Relaxed crystal structures

LaNi2Rh3 (P6/mmm), relaxed in r2SCAN:
{"group": "P6/mmm", "cell": {"a": 5.257, "c": 4.008}, "sites": [["La", "1a", 0, 0, 0], ["Ni", "2c", "1/3", "2/3", 0], ["Rh", "3g", 0.5, 0, 0.5]]}

La12Ni23Rh36Ga (P-6m2), relaxed in r2SCAN:
{"group": "P-6m2", "cell": {"a": 10.536, "c": 12.019}, "sites": [["La", "1a", 0, 0, 0], ["La", "2g", 0, 0, 0.3334], ["La", "3j", 0.4956, 0.5044, 0], ["La", "6n", 0.4997, 0.5003, 0.3337], ["Ni", "1c", "1/3", "2/3", 0], ["Ni", "2h", "1/3", "2/3", 0.3334], ["Ni", "2i", "2/3", "1/3", 0.3328], ["Ni", "3j", 0.1661, 0.8339, 0], ["Ni", "3j", 0.8331, 0.1669, 0], ["Ni", "6n", 0.1666, 0.8334, 0.3335], ["Ni", "6n", 0.8338, 0.1662, 0.3335], ["Rh", "3k", 0.25, 0.75, 0.5], ["Rh", "3k", 0.7499, 0.2501, 0.5], ["Rh", "6m", 0, 0.2499, 0.5], ["Rh", "6n", 0.2499, 0.7501, 0.1671], ["Rh", "6n", 0.7507, 0.2493, 0.1683], ["Rh", "12o", 0.0003, 0.2493, 0.1667], ["Ga", "1e", "2/3", "1/3", 0]]}

La12HfNi23Rh36 (P-6m2), relaxed in r2SCAN:
{"group": "P-6m2", "cell": {"a": 10.558, "c": 12.048}, "sites": [["La", "1a", 0, 0, 0], ["La", "2g", 0, 0, 0.3326], ["La", "3j", 0.5103, 0.4897, 0], ["La", "6n", 0.5009, 0.4991, 0.3348], ["Hf", "1c", "1/3", "2/3", 0], ["Ni", "1e", "2/3", "1/3", 0], ["Ni", "2h", "1/3", "2/3", 0.3367], ["Ni", "2i", "2/3", "1/3", 0.3337], ["Ni", "3j", 0.1734, 0.8266, 0], ["Ni", "3j", 0.8344, 0.1656, 0], ["Ni", "6n", 0.1626, 0.8374, 0.3352], ["Ni", "6n", 0.8344, 0.1656, 0.3325], ["Rh", "3k", 0.2493, 0.7507, 0.5], ["Rh", "3k", 0.7502, 0.2498, 0.5], ["Rh", "6m", 0.25, 0.0011, 0.5], ["Rh", "6n", 0.2484, 0.7516, 0.1756], ["Rh", "6n", 0.7503, 0.2497, 0.1678], ["Rh", "12o", 0.0002, 0.2493, 0.1653]]}

La12Ni23Rh36Au (P-6m2), relaxed in r2SCAN:
{"group": "P-6m2", "cell": {"a": 10.528, "c": 12.077}, "sites": [["La", "1a", 0, 0, 0], ["La", "2g", 0, 0, 0.3327], ["La", "3j", 0.4967, 0.5033, 0], ["La", "6n", 0.4998, 0.5002, 0.3342], ["Ni", "1c", "1/3", "2/3", 0], ["Ni", "2h", "1/3", "2/3", 0.3334], ["Ni", "2i", "2/3", "1/3", 0.3377], ["Ni", "3j", 0.1668, 0.8332, 0], ["Ni", "3j", 0.8314, 0.1686, 0], ["Ni", "6n", 0.1665, 0.8335, 0.3329], ["Ni", "6n", 0.8367, 0.1633, 0.3348], ["Rh", "3k", 0.2499, 0.7501, 0.5], ["Rh", "3k", 0.7508, 0.2492, 0.5], ["Rh", "6m", 0.0008, 0.2502, 0.5], ["Rh", "6n", 0.25, 0.75, 0.167], ["Rh", "6n", 0.7517, 0.2483, 0.1769], ["Rh", "12o", 0.0002, 0.2496, 0.166], ["Au", "1e", "2/3", "1/3", 0]]}

La12Ni23Rh36Be (P-6m2), relaxed in r2SCAN:
{"group": "P-6m2", "cell": {"a": 10.521, "c": 11.987}, "sites": [["La", "1a", 0, 0, 0], ["La", "2g", 0, 0, 0.3339], ["La", "3j", 0.4989, 0.5011, 0], ["La", "6n", 0.4997, 0.5003, 0.3331], ["Ni", "1c", "1/3", "2/3", 0], ["Ni", "2h", "1/3", "2/3", 0.3332], ["Ni", "2i", "2/3", "1/3", 0.3296], ["Ni", "3j", 0.166, 0.834, 0], ["Ni", "3j", 0.835, 0.165, 0], ["Ni", "6n", 0.1668, 0.8332, 0.3338], ["Ni", "6n", 0.831, 0.169, 0.3324], ["Rh", "3k", 0.2501, 0.7499, 0.5], ["Rh", "3k", 0.7494, 0.2506, 0.5], ["Rh", "6m", 0.2504, 0.0006, 0.5], ["Rh", "6n", 0.2499, 0.7501, 0.1667], ["Rh", "6n", 0.7494, 0.2506, 0.1614], ["Rh", "12o", 0, 0.2495, 0.1672], ["Be", "1e", "2/3", "1/3", 0]]}

La12Ni23Rh36Be (P-6m2), relaxed in PBEsol:
{"group": "P-6m2", "cell": {"a": 10.432, "c": 11.944}, "sites": [["La", "1a", 0, 0, 0], ["La", "2g", 0, 0, 0.3339], ["La", "3j", 0.4989, 0.5011, 0], ["La", "6n", 0.4998, 0.5002, 0.3331], ["Ni", "1c", "1/3", "2/3", 0], ["Ni", "2h", "1/3", "2/3", 0.3332], ["Ni", "2i", "2/3", "1/3", 0.3297], ["Ni", "3j", 0.166, 0.834, 0], ["Ni", "3j", 0.8353, 0.1647, 0], ["Ni", "6n", 0.1669, 0.8331, 0.3338], ["Ni", "6n", 0.831, 0.169, 0.3325], ["Rh", "3k", 0.2501, 0.7499, 0.5], ["Rh", "3k", 0.7494, 0.2506, 0.5], ["Rh", "6m", 0.2504, 0.0006, 0.5], ["Rh", "6n", 0.2499, 0.7501, 0.1666], ["Rh", "6n", 0.7494, 0.2506, 0.1614], ["Rh", "12o", 0.0001, 0.2496, 0.1673], ["Be", "1e", "2/3", "1/3", 0]]}

La12CoNi23Rh36 (P-6m2), relaxed in r2SCAN:
{"group": "P-6m2", "cell": {"a": 10.526, "c": 12.017}, "sites": [["La", "1a", 0, 0, 0], ["La", "2g", 0, 0, 0.3334], ["La", "3j", 0.5028, 0.4972, 0], ["La", "6n", 0.5001, 0.4999, 0.3335], ["Co", "1c", "1/3", "2/3", 0], ["Ni", "1e", "2/3", "1/3", 0], ["Ni", "2h", "1/3", "2/3", 0.333], ["Ni", "2i", "2/3", "1/3", 0.3333], ["Ni", "3j", 0.1674, 0.8326, 0], ["Ni", "3j", 0.8338, 0.1662, 0], ["Ni", "6n", 0.1665, 0.8335, 0.3336], ["Ni", "6n", 0.8335, 0.1665, 0.3333], ["Rh", "3k", 0.2501, 0.7499, 0.5], ["Rh", "3k", 0.75, 0.25, 0.5], ["Rh", "6m", 0.25, 0, 0.5], ["Rh", "6n", 0.2495, 0.7505, 0.167], ["Rh", "6n", 0.7501, 0.2499, 0.1668], ["Rh", "12o", 0, 0.2498, 0.1666]]}

La12Ni23Rh36Cu (P-6m2), relaxed in r2SCAN:
{"group": "P-6m2", "cell": {"a": 10.518, "c": 12.028}, "sites": [["La", "1a", 0, 0, 0], ["La", "2g", 0, 0, 0.3332], ["La", "3j", 0.4992, 0.5008, 0], ["La", "6n", 0.4998, 0.5002, 0.3336], ["Ni", "1c", "1/3", "2/3", 0], ["Ni", "2h", "1/3", "2/3", 0.3334], ["Ni", "2i", "2/3", "1/3", 0.3341], ["Ni", "3j", 0.1667, 0.8333, 0], ["Ni", "3j", 0.8319, 0.1681, 0], ["Ni", "6n", 0.1665, 0.8335, 0.3331], ["Ni", "6n", 0.8337, 0.1663, 0.3334], ["Rh", "3k", 0.2499, 0.7501, 0.5], ["Rh", "3k", 0.7501, 0.2499, 0.5], ["Rh", "6m", 0.0001, 0.2499, 0.5], ["Rh", "6n", 0.25, 0.75, 0.1668], ["Rh", "6n", 0.7503, 0.2497, 0.1695], ["Rh", "12o", 0, 0.2498, 0.1663], ["Cu", "1e", "2/3", "1/3", 0]]}

La12Ni23Rh36Pd (P-6m2), relaxed in r2SCAN:
{"group": "P-6m2", "cell": {"a": 10.518, "c": 12.069}, "sites": [["La", "1a", 0, 0, 0], ["La", "2g", 0, 0, 0.3327], ["La", "3j", 0.4983, 0.5017, 0], ["La", "6n", 0.4998, 0.5002, 0.334], ["Ni", "1c", "1/3", "2/3", 0], ["Ni", "2h", "1/3", "2/3", 0.3335], ["Ni", "2i", "2/3", "1/3", 0.337], ["Ni", "3j", 0.167, 0.833, 0], ["Ni", "3j", 0.8308, 0.1692, 0], ["Ni", "6n", 0.1664, 0.8336, 0.3329], ["Ni", "6n", 0.8359, 0.1641, 0.3345], ["Rh", "3k", 0.2499, 0.7501, 0.5], ["Rh", "3k", 0.7507, 0.2493, 0.5], ["Rh", "6m", 0.0007, 0.25, 0.5], ["Rh", "6n", 0.25, 0.75, 0.1669], ["Rh", "6n", 0.7511, 0.2489, 0.1746], ["Rh", "12o", 0, 0.2498, 0.1659], ["Pd", "1e", "2/3", "1/3", 0]]}

La12Ni23Rh36Bi (P-6m2), relaxed in r2SCAN:
{"group": "P-6m2", "cell": {"a": 10.57, "c": 12.061}, "sites": [["La", "1a", 0, 0, 0], ["La", "2g", 0, 0, 0.3328], ["La", "3j", 0.49, 0.51, 0], ["La", "6n", 0.4996, 0.5004, 0.3345], ["Ni", "1c", "1/3", "2/3", 0], ["Ni", "2h", "1/3", "2/3", 0.3336], ["Ni", "2i", "2/3", "1/3", 0.3367], ["Ni", "3j", 0.1655, 0.8345, 0], ["Ni", "3j", 0.8337, 0.1663, 0], ["Ni", "6n", 0.1664, 0.8336, 0.3335], ["Ni", "6n", 0.8372, 0.1628, 0.3351], ["Rh", "3k", 0.25, 0.75, 0.5], ["Rh", "3k", 0.7507, 0.2493, 0.5], ["Rh", "6m", 0.0008, 0.2503, 0.5], ["Rh", "6n", 0.2499, 0.7501, 0.1678], ["Rh", "6n", 0.753, 0.247, 0.177], ["Rh", "12o", 0.0009, 0.2487, 0.1667], ["Bi", "1e", "2/3", "1/3", 0]]}
